Relaxed structures: Aea2 Si2CN4(100) on Fddd RuGa2(111)

2 cells of Si2CN4(100) on 3 of RuGa2(111), with [011] along [2-1-1]; the film is strained by +3.0% and −2.5% in the plane and −0.8% along its normal. The learned potential PET-MAD placed the film on the substrate, for up to three pairs of terminations. DFT then relaxed up to 6 Å on each side of the interface, with the rest of the substrate held and the rest of the film rigid, and the same atoms of each slab alone.

The interface (14 C, 72 Ga, 56 N, 36 Ru and 28 Si atoms), relaxed in r2SCAN+rVV10:
206
Lattice="5.8903 4.7906 0 -8.2425 4.7906 0 0 0 53.76" pbc="T T F"
Ga -2.332 3.112 6.553
Ga 2.379 3.112 6.553
Ga -1.152 7.902 6.553
Ga -0.856 0.529 7.147
Ga -4.388 5.319 7.147
Ga 0.323 5.319 7.147
Ru -4.693 2.869 7.583
Ru 0.018 2.869 7.583
Ru -3.513 7.659 7.583
Ru -7.038 4.737 8.622
Ru -2.327 4.737 8.622
Ru 2.384 4.737 8.622
Ga -2.317 2.149 8.867
Ga 2.394 2.149 8.867
Ga -1.137 6.939 8.867
Ga -4.695 4.219 9.702
Ga 0.016 4.219 9.702
Ga 4.727 4.219 9.702
Ga 0.054 1.66 10.057
Ga -3.478 6.45 10.057
Ga 1.233 6.45 10.057
Ga -2.317 3.616 10.975
Ga 2.394 3.616 10.975
Ga -1.138 8.407 10.975
Ru -5.861 5.865 11.315
Ru -1.15 5.865 11.315
Ru 3.561 5.865 11.315
Ru -4.698 3.034 12.204
Ru 0.013 3.034 12.204
Ru -3.519 7.825 12.204
Ga -0.006 0.498 12.503
Ga -3.537 5.289 12.503
Ga 1.174 5.289 12.503
Ga -2.361 2.459 13.426
Ga 2.35 2.459 13.426
Ga -1.182 7.249 13.426
Ga -5.859 4.7 13.752
Ga -1.148 4.7 13.752
Ga 3.563 4.7 13.752
Ga 0.028 1.871 14.675
Ga -3.503 6.661 14.675
Ga 1.208 6.661 14.675
Ru -3.522 4.125 14.974
Ru 1.189 4.125 14.974
Ru -2.343 8.916 14.974
Ru -5.877 6.086 15.897
Ru -1.166 6.086 15.897
Ru 3.544 6.086 15.897
Ga -5.896 3.55 16.196
Ga -1.185 3.55 16.196
Ga 3.526 3.55 16.196
Ga -0.009 0.72 17.119
Ga -3.541 5.511 17.119
Ga 1.17 5.511 17.119
Ga -3.506 2.962 17.445
Ga 1.205 2.962 17.445
Ga -2.327 7.752 17.445
Ga -5.862 4.922 18.368
Ga -1.151 4.922 18.368
Ga 3.56 4.922 18.368
Ru -1.17 2.386 18.667
Ru -4.701 7.177 18.667
Ru 0.01 7.177 18.667
Ru -3.525 4.347 19.59
Ru 1.186 4.347 19.59
Ru -2.346 9.138 19.59
Ga 1.167 1.811 19.889
Ga -2.364 6.602 19.889
Ga 2.346 6.602 19.889
Ga -5.899 3.772 20.812
Ga -1.188 3.772 20.812
Ga 3.523 3.772 20.812
Ga -1.154 1.223 21.138
Ga -4.686 6.013 21.138
Ga 0.025 6.013 21.138
Ga -3.51 3.183 22.061
Ga 1.201 3.183 22.061
Ga -2.33 7.974 22.061
Ru -7.06 5.438 22.36
Ru -2.349 5.438 22.36
Ru 2.362 5.438 22.36
Ru -1.168 2.634 23.247
Ru -4.689 7.395 23.257
Ru 0.022 7.416 23.252
Ga -4.71 4.877 23.638
Ga 0 4.915 23.627
Ga 4.705 4.88 23.587
Ga 1.172 1.996 24.468
Ga -2.347 6.765 24.528
Ga 2.278 6.81 24.51
Ga -7.058 4.218 24.802
Ga 2.417 4.21 24.842
Ga -2.325 4.237 24.874
Ga -1.201 1.606 25.676
Ga -4.734 6.394 25.799
Ru 0.109 3.741 25.897
Ru -4.759 3.746 26.038
Ga 0.035 6.274 25.968
Ru -3.479 8.535 25.956
Ru -7.072 5.651 26.846
Ru 2.447 5.656 26.861
Ru -2.348 5.621 27.071
Ga -2.751 3.163 27.434
Ga -1.435 7.965 27.366
Ga 2.094 3.187 27.562
Ga 4.773 5.358 27.916
Ga -4.893 5.253 28.043
Ga -0.394 4.645 28.089
Si -2.668 6.032 29.564
N -4.393 6.093 29.631
N 0.149 4.276 29.799
Si 1.781 3.757 29.944
N -1.928 7.582 30
N -1.679 2.2 30.469
C -1.128 8.375 30.464
N 2.786 5.028 30.59
C 3.469 6.025 30.562
Si -1.057 3.772 30.885
N -6.223 4.4 30.873
N -2.306 4.933 30.938
Si -5.406 5.923 30.974
N 1.716 2.419 31.07
N -0.309 3.72 32.43
N -4.435 6.052 32.395
Si -3.109 4.967 32.487
Si 0.927 2.55 32.607
N -3.681 3.384 32.856
C 1.439 7.252 33.001
N 0.285 1.039 33.078
C 5.482 4.838 33.09
N 0.71 6.295 33.138
N -3.409 8.609 33.103
Si -0.357 5.029 33.544
Si -4.497 7.359 33.523
N 2.127 3.11 33.717
N -1.991 5.536 33.691
N 0.083 4.337 35.066
N -4.038 6.733 35.066
Si 1.713 3.828 35.236
Si -2.409 6.224 35.236
N 2.843 5.054 35.596
N -1.278 7.449 35.596
C 3.446 6.097 35.728
C -0.676 8.492 35.728
N -1.783 2.31 35.858
N -5.904 4.705 35.858
Si -1.08 3.814 36.238
Si -5.201 6.21 36.238
N 1.796 2.577 36.419
N -2.325 4.972 36.419
N -0.265 3.776 37.757
N -4.386 6.171 37.757
Si 0.98 2.616 37.937
Si -3.141 5.011 37.937
N 0.277 1.111 38.312
N -3.844 3.506 38.312
C 5.506 4.898 38.447
C 1.385 7.293 38.447
N 0.782 6.25 38.577
N -3.339 8.645 38.577
Si -0.349 5.026 38.94
Si -4.47 7.422 38.94
N 2.142 3.137 39.109
N -1.98 5.532 39.109
N 0.083 4.337 40.469
N -4.038 6.733 40.469
Si 1.713 3.828 40.639
Si -2.409 6.224 40.639
N 2.843 5.054 40.998
N -1.278 7.449 40.998
C 3.446 6.097 41.13
C -0.676 8.492 41.13
N -1.783 2.31 41.261
N -5.904 4.705 41.261
Si -1.08 3.814 41.641
Si -5.201 6.21 41.641
N 1.796 2.577 41.821
N -2.325 4.972 41.821
N -0.261 3.776 43.16
N -4.382 6.171 43.16
Si 0.982 2.608 43.339
Si -3.139 5.003 43.339
N 0.342 1.06 43.718
N -3.779 3.456 43.718
C 5.503 4.901 43.886
C 1.382 7.296 43.886
N 0.703 6.314 44.068
N -3.418 8.71 44.068
Si -0.364 5.022 44.359
Si -4.486 7.417 44.359
N 2.123 3.135 44.522
N -1.998 5.53 44.522
N -0.001 4.203 45.865
N -4.122 6.598 45.865
Si 1.605 3.638 46.137
Si -2.516 6.033 46.137
N 2.586 5.018 46.523
N -1.535 7.413 46.523
N -1.685 2.021 46.596
Si -1.421 3.669 46.647
N -5.806 4.417 46.596
C 3.35 5.929 46.567
Si -5.542 6.065 46.647
C -0.771 8.325 46.567
N 1.658 2.367 47.213
N -2.463 4.762 47.213

The strained slab of Aea2 Si2CN4(100) alone (14 C, 56 N and 28 Si atoms), relaxed in r2SCAN+rVV10:
98
Lattice="5.8903 4.7906 0 -8.2425 4.7906 0 0 0 30.72" pbc="T T F"
N 0.217 4.514 6.58
N -3.905 6.909 6.58
Si 1.694 4.152 7.106
N 3.002 5.163 7.067
Si -2.427 6.547 7.106
N -1.119 7.559 7.067
C -2.279 1.426 7.16
N -1.625 2.423 7.243
C -6.4 3.822 7.16
N -5.746 4.818 7.243
Si -0.916 3.943 7.66
Si -5.037 6.339 7.66
N 1.926 2.676 7.934
N -2.196 5.071 7.934
N -0.226 3.737 9.272
N -4.348 6.133 9.272
Si 1.026 2.574 9.431
Si -3.096 4.969 9.431
N 0.416 1.006 9.717
N -3.706 3.402 9.717
C 5.565 4.855 9.897
C 1.444 7.25 9.897
N 0.747 6.276 10.067
N -3.374 8.672 10.067
Si -0.319 4.988 10.45
Si -4.44 7.384 10.45
N 2.167 3.092 10.629
N -1.954 5.487 10.629
N 0.117 4.308 11.98
N -4.004 6.703 11.98
Si 1.747 3.799 12.149
Si -2.374 6.194 12.149
N 2.878 5.024 12.509
N -1.243 7.419 12.509
C 3.48 6.067 12.641
C -0.641 8.463 12.641
N -1.749 2.28 12.772
N -5.87 4.676 12.772
Si -1.045 3.784 13.151
Si -5.167 6.18 13.151
N 1.83 2.547 13.332
N -2.291 4.943 13.332
N -0.231 3.746 14.671
N -4.352 6.141 14.671
Si 1.015 2.586 14.85
Si -3.107 4.981 14.85
N 0.311 1.081 15.226
N -3.81 3.476 15.226
C 5.54 4.868 15.36
C 1.419 7.263 15.36
N 0.817 6.22 15.49
N -3.304 8.615 15.49
Si -0.315 4.997 15.853
Si -4.436 7.392 15.853
N 2.176 3.107 16.023
N -1.945 5.502 16.023
N 0.117 4.308 17.382
N -4.004 6.703 17.382
Si 1.747 3.799 17.552
Si -2.374 6.194 17.552
N 2.878 5.024 17.911
N -1.243 7.419 17.911
C 3.48 6.067 18.044
C -0.641 8.463 18.044
N -1.749 2.28 18.174
N -5.87 4.676 18.174
Si -1.045 3.784 18.554
Si -5.167 6.18 18.554
N 1.83 2.547 18.735
N -2.291 4.943 18.735
N -0.226 3.746 20.073
N -4.347 6.142 20.073
Si 1.017 2.578 20.253
Si -3.105 4.974 20.253
N 0.377 1.031 20.632
N -3.745 3.426 20.632
C 5.538 4.871 20.799
C 1.416 7.266 20.799
N 0.738 6.285 20.982
N -3.384 8.68 20.982
Si -0.33 4.992 21.273
Si -4.451 7.387 21.273
N 2.158 3.105 21.435
N -1.964 5.5 21.435
N 0.033 4.173 22.778
N -4.088 6.568 22.778
Si 1.64 3.608 23.05
Si -2.481 6.003 23.05
N 2.62 4.988 23.436
N -1.501 7.384 23.436
N -1.651 1.992 23.509
N -5.772 4.387 23.509
C 3.384 5.899 23.48
C -0.737 8.295 23.48
Si -1.387 3.639 23.56
Si -5.508 6.035 23.56
N 1.693 2.337 24.126
N -2.429 4.732 24.126
